Relaxed structures from a DFT study of the Σ3 (44-5)/(-2-27)[1-10] asymmetric tilt grain boundary in CsCl-type IrAl

They can include metastable forms and reference structures, such as a clean host or a free molecule. Learned potentials proposed many of the starting structures, and made any amorphous part.

One form of the boundary (65 Al and 65 Ir atoms), relaxed in r2SCAN:
130
Lattice="4.2336 0 0 -2.1168 15.9815 -0.004 2.1168 -0.3046 26.5812" pbc="T T T"
Ir 1.058 7.991 0
Al 3.175 1.836 0.221
Ir -1.058 11.628 0.348
Al 1.058 5.482 0.645
Ir 1.058 15.267 0.764
Al -1.058 9.11 0.982
Ir 1.058 2.96 1.224
Al 1.058 12.747 1.341
Ir 3.175 6.606 1.604
Al 1.058 0.425 1.785
Ir 1.058 10.243 1.935
Al 3.175 4.091 2.25
Ir -1.058 13.871 2.329
Al 1.058 7.725 2.602
Ir 3.175 1.528 2.747
Al -1.058 11.351 2.943
Ir 1.058 5.227 3.195
Al 1.058 15.004 3.334
Ir 3.175 8.865 3.532
Al 1.058 2.714 3.814
Ir 1.058 12.477 3.893
Ir 1.058 0.15 4.32
Al 3.175 6.322 4.304
Al 1.058 9.957 4.547
Ir 3.175 3.85 4.729
Al -1.058 13.598 4.94
Ir 1.058 7.494 5.13
Al 3.175 1.315 5.307
Ir 3.175 11.088 5.505
Ir 1.058 14.73 5.818
Al 1.058 5.045 5.875
Ir 1.058 2.517 6.346
Al 3.175 8.249 6.347
Al 1.058 12.176 6.47
Al 1.058 0.035 6.922
Ir 1.058 9.639 7.019
Ir -1.058 13.508 7.534
Al 3.175 2.321 7.733
Ir 1.058 6.667 7.873
Al 3.175 10.988 8.098
Al 1.058 4.159 8.389
Ir 1.058 15.536 8.399
Ir 3.175 8.625 8.823
Al 3.175 5.999 9.015
Al 1.058 13.03 9
Ir 1.058 1.526 9.115
Ir 1.058 10.518 9.629
Al -1.058 14.982 9.716
Ir 3.175 3.531 9.888
Al 1.058 7.98 10.059
Ir 3.175 12.467 10.36
Al 3.175 1 10.483
Ir 1.058 5.484 10.658
Al 3.175 9.951 10.965
Ir 1.058 14.445 11.149
Al 1.058 2.951 11.247
Ir 3.175 7.425 11.497
Al 1.058 11.906 11.742
Ir 1.058 0.416 11.904
Al 3.175 4.923 12.032
Ir 1.058 9.39 12.353
Al 3.175 13.859 12.514
Ir 3.175 2.372 12.677
Al 1.058 6.869 12.861
Ir 3.175 11.343 13.15
Al 1.058 15.826 13.286
Ir 1.058 4.327 13.432
Al 3.175 8.801 13.72
Ir 1.058 13.298 13.904
Al 1.058 1.811 14.067
Ir 3.175 6.28 14.228
Al 1.058 10.747 14.549
Ir 3.175 15.254 14.677
Al 3.175 3.764 14.839
Ir 1.058 8.245 15.084
Al 3.175 12.719 15.334
Ir 3.175 1.225 15.432
Al 1.058 5.719 15.616
Ir 3.175 10.186 15.923
Al 1.058 14.67 16.098
Ir 1.058 3.203 16.221
Al 3.175 7.69 16.522
Ir 1.058 12.139 16.693
Al 5.292 0.688 16.865
Ir 3.175 5.152 16.952
Ir 3.175 14.144 17.466
Al 3.175 2.64 17.581
Al 1.058 9.671 17.566
Ir 1.058 7.045 17.758
Ir 3.175 0.134 18.182
Al 3.175 11.511 18.192
Al 1.058 4.682 18.483
Ir 3.175 9.003 18.708
Al 1.058 13.349 18.848
Ir 5.292 2.162 19.047
Ir 3.175 6.031 19.562
Al 3.175 15.635 19.659
Al 3.175 3.494 20.111
Al 1.058 7.421 20.234
Ir 3.175 13.153 20.235
Al 3.175 10.625 20.706
Ir 3.175 0.94 20.763
Ir 1.058 4.582 21.076
Al 1.058 14.355 21.274
Ir 3.175 8.177 21.451
Al 5.292 2.072 21.641
Ir 1.058 11.82 21.852
Al 3.175 5.713 22.034
Al 1.058 9.348 22.277
Ir 3.175 15.52 22.261
Ir 3.175 3.193 22.688
Al 3.175 12.956 22.767
Ir 1.058 6.805 23.049
Al 3.175 0.667 23.247
Ir 3.175 10.443 23.386
Al 5.292 4.319 23.638
Ir 1.058 14.143 23.834
Al 3.175 7.945 23.979
Ir 5.292 1.8 24.253
Al 1.058 11.58 24.331
Ir 3.175 5.427 24.646
Al 3.175 15.245 24.796
Ir 1.058 9.064 24.977
Al 3.175 2.923 25.24
Ir 3.175 12.71 25.357
Al 5.292 6.56 25.599
Ir 3.175 0.403 25.818
Al 3.175 10.188 25.936
Ir 5.292 4.042 26.233
Al 1.058 13.835 26.36

One form of the boundary (69 Al and 69 Ir atoms), relaxed in r2SCAN:
138
Lattice="4.2336 0 0 -2.1168 15.9815 -0.0055 2.1168 -4.3285 27.7123" pbc="T T T"
Ir 0 0 0
Al 0 9.81 0.193
Ir 2.117 3.649 0.41
Al 2.117 13.459 0.581
Ir 0 7.288 0.8
Al 2.117 1.122 0.993
Ir 2.117 10.935 1.169
Al 0 4.765 1.415
Ir 0 14.575 1.57
Al 2.117 8.416 1.773
Ir 0 2.242 1.986
Al 0 12.056 2.165
Ir 2.117 5.899 2.378
Al 4.234 -0.282 2.584
Ir 0 9.525 2.76
Al 2.117 3.362 2.99
Ir 2.117 13.182 3.145
Al 0 7.002 3.429
Ir 2.117 0.83 3.545
Al 2.117 10.67 3.746
Ir 0 4.486 3.98
Al 0 14.304 4.162
Ir 2.117 8.148 4.344
Al 0 1.955 4.606
Ir 0 11.787 4.709
Al 2.117 5.609 4.925
Ir 4.234 -0.562 5.152
Al 0 9.266 5.347
Ir 2.117 3.075 5.504
Al 2.117 12.935 5.767
Ir 0 6.7 6.032
Al 2.117 0.566 6.12
Ir 2.117 10.46 6.297
Al 0 4.158 6.637
Ir 0 14.008 6.685
Al 2.117 8.113 6.897
Ir 4.234 1.65 7.226
Al 0 11.501 7.302
Al 2.117 5.8 7.598
Al 4.234 -0.838 7.825
Ir 0 9.01 7.863
Ir 2.117 3.498 8.225
Ir 2.117 12.634 8.4
Al 2.117 1.04 8.75
Ir 0 5.506 8.897
Al 2.117 10.111 8.994
Ir 2.117 -1.426 9.371
Al 4.234 3.016 9.508
Ir 2.117 7.561 9.487
Al 0 12.035 9.904
Ir 4.234 0.507 10.114
Al 2.117 5.012 10.293
Ir 0 9.493 10.519
Al 2.117 13.957 10.662
Ir 2.117 2.461 10.942
Al 0 6.99 10.956
Ir 2.117 11.443 11.256
Al 2.117 -0.055 11.499
Ir 4.234 4.447 11.686
Al 2.117 8.889 11.808
Ir 0 13.4 12.096
Al 4.234 1.916 12.296
Ir 2.117 6.397 12.441
Al 0 10.861 12.644
Ir 4.234 -0.617 12.879
Al 2.117 3.877 13.085
Ir 0 8.33 13.248
Al 2.117 12.827 13.444
Ir 2.117 1.34 13.691
Al 4.234 5.822 13.855
Ir 2.117 10.304 14.02
Al 2.117 -1.184 14.266
Ir 4.234 3.313 14.463
Al 2.117 7.767 14.626
Ir 0 12.26 14.832
Al 4.234 0.783 15.067
Ir 2.117 5.246 15.27
Al 0 9.727 15.415
Ir 4.234 -1.756 15.614
Al 2.117 2.755 15.903
Ir 0 7.196 16.025
Al 2.117 11.699 16.211
Ir 2.117 0.2 16.454
Al 4.234 4.653 16.755
Ir 2.117 9.183 16.769
Al 2.117 -2.314 17.049
Ir 4.234 2.151 17.192
Al 2.117 6.631 17.417
Ir 0 11.137 17.597
Al 4.234 -0.392 17.807
Ir 2.117 4.082 18.224
Al 0 8.627 18.203
Ir 2.117 13.07 18.34
Al 2.117 1.532 18.717
Ir 4.234 6.137 18.814
Al 2.117 10.603 18.96
Ir 2.117 -0.991 19.31
Ir 2.117 8.146 19.486
Ir 4.234 2.633 19.848
Al 0 12.481 19.885
Al 2.117 5.844 20.113
Al 4.234 0.142 20.409
Ir 0 9.993 20.485
Al 2.117 3.531 20.814
Ir 4.234 -2.364 21.025
Al 4.234 7.485 21.074
Ir 2.117 1.183 21.414
Al 2.117 11.078 21.591
Ir 4.234 4.943 21.678
Al 2.117 -1.292 21.944
Ir 2.117 8.568 22.207
Al 4.234 2.377 22.364
Ir 0 12.206 22.559
Al 2.117 6.035 22.785
Ir 4.234 -0.143 23.002
Al 4.234 9.689 23.105
Ir 2.117 3.495 23.367
Al 4.234 -2.661 23.549
Ir 4.234 7.157 23.731
Al 2.117 0.973 23.965
Ir 2.117 10.813 24.166
Al 4.234 4.642 24.282
Ir 2.117 -1.539 24.566
Al 2.117 8.281 24.721
Ir 4.234 2.119 24.95
Al 0 11.925 25.127
Ir 2.117 5.745 25.333
Al 4.234 -0.413 25.546
Ir 4.234 9.401 25.724
Al 2.117 3.228 25.938
Ir 4.234 -2.931 26.141
Al 4.234 6.879 26.296
Ir 2.117 0.708 26.542
Al 2.117 10.522 26.718
Ir 4.234 4.356 26.911
Al 2.117 -1.816 27.13
Ir 2.117 7.995 27.301
Al 4.234 1.833 27.517

One form of the boundary (66 Al and 66 Ir atoms), relaxed in r2SCAN:
132
Lattice="4.2336 0 0 -2.1168 15.9815 -0.0001 2.1168 0.1432 26.649" pbc="T T T"
Ir 0 0 0
Ir 2.117 3.67 0.307
Al 0 9.809 0.267
Al 2.117 13.448 0.674
Ir 0 7.276 0.769
Al 2.117 1.14 0.921
Al 0 4.762 1.331
Ir 2.117 10.923 1.259
Ir 0 14.589 1.602
Al 2.117 8.396 1.81
Ir 0 2.277 1.878
Ir 2.117 5.868 2.315
Al 0 12.064 2.342
Al 2.117 15.734 2.527
Ir 0 9.467 2.819
Al 2.117 3.362 2.902
Ir 2.117 13.257 3.205
Ir 2.117 0.912 3.428
Al 0 6.962 3.392
Al 2.117 10.676 3.79
Ir 0 4.451 3.92
Ir 2.117 8.039 4.346
Al 4.234 1.983 4.502
Al 0 14.149 4.467
Al 2.117 5.556 4.888
Ir 0 11.493 4.938
Ir 2.117 15.558 4.967
Ir 2.117 3.057 5.479
Al 0 9.075 5.505
Al 2.117 0.553 5.97
Ir 0 6.575 6.028
Ir 2.117 13.171 5.99
Al 2.117 10.816 6.454
Al 0 4.051 6.626
Ir 2.117 8.403 7.065
Ir 4.234 1.508 7.185
Al 0 12.908 7.226
Al 2.117 5.884 7.548
Ir 0 10.332 7.838
Al 2.117 14.891 7.769
Ir 2.117 3.379 8.194
Al 0 7.818 8.345
Al 2.117 0.8 8.672
Ir 2.117 12.263 8.671
Ir 4.234 5.311 8.924
Al 2.117 9.78 9.199
Ir 0 14.28 9.354
Al 4.234 2.746 9.47
Ir 2.117 7.251 9.777
Al 0 11.757 9.993
Ir 4.234 0.23 10.097
Al 2.117 4.718 10.313
Ir 0 9.206 10.59
Al 2.117 13.706 10.742
Ir 2.117 2.18 10.917
Al 4.234 6.675 11.124
Ir 2.117 11.164 11.403
Al 0 15.643 11.511
Ir 4.234 4.144 11.693
Al 2.117 8.638 11.949
Ir 0 13.126 12.189
Al 4.234 1.606 12.287
Ir 2.117 6.1 12.51
Al 0 10.603 12.763
Ir 2.117 15.083 12.938
Al 2.117 3.562 13.088
Ir 0 8.062 13.324
Al 2.117 12.562 13.561
Ir 2.117 1.042 13.711
Al 4.234 5.522 13.886
Ir 2.117 10.024 14.139
Al 0 14.518 14.362
Ir 4.234 2.998 14.46
Al 2.117 7.486 14.7
Ir 0 11.981 14.956
Al 4.234 0.482 15.138
Ir 2.117 4.961 15.246
Al 0 9.45 15.525
Ir 2.117 13.945 15.732
Al 2.117 2.419 15.907
Ir 4.234 6.919 16.059
Al 2.117 11.406 16.336
Ir 0 15.894 16.552
Al 4.234 4.368 16.656
Ir 2.117 8.874 16.872
Al 0 13.378 17.179
Ir 4.234 1.844 17.295
Al 2.117 6.344 17.45
Ir 0 10.813 17.725
Ir 2.117 3.861 17.977
Al 2.117 15.324 17.977
Al 4.234 8.306 18.304
Ir 2.117 12.746 18.455
Ir 4.234 5.793 18.811
Al 2.117 1.233 18.88
Al 2.117 10.241 19.101
Al 4.234 3.217 19.423
Ir 0 14.616 19.464
Ir 2.117 7.722 19.584
Al 4.234 12.073 20.023
Al 2.117 5.308 20.195
Ir 4.234 9.549 20.621
Ir 2.117 2.953 20.659
Al 2.117 15.571 20.679
Al 4.234 7.05 21.144
Ir 2.117 13.068 21.17
Ir 2.117 0.566 21.682
Ir 4.234 4.632 21.71
Al 2.117 10.569 21.761
Al 0 14.142 22.146
Al 4.234 1.976 22.182
Ir 2.117 8.085 22.303
Ir 4.234 11.674 22.729
Al 2.117 5.448 22.859
Ir 2.117 15.213 23.221
Al 4.234 9.163 23.257
Ir 2.117 2.867 23.444
Al 2.117 12.763 23.747
Ir 4.234 6.658 23.83
Al 2.117 0.391 24.122
Al 4.234 4.06 24.307
Ir 2.117 10.257 24.334
Al 2.117 7.728 24.839
Ir 4.234 13.847 24.771
Ir 4.234 1.536 25.047
Al 4.234 11.363 25.318
Ir 2.117 5.201 25.39
Al 2.117 14.984 25.728
Ir 4.234 8.849 25.88
Al 2.117 2.676 25.975
Ir 2.117 12.455 26.342
Al 4.234 6.315 26.382
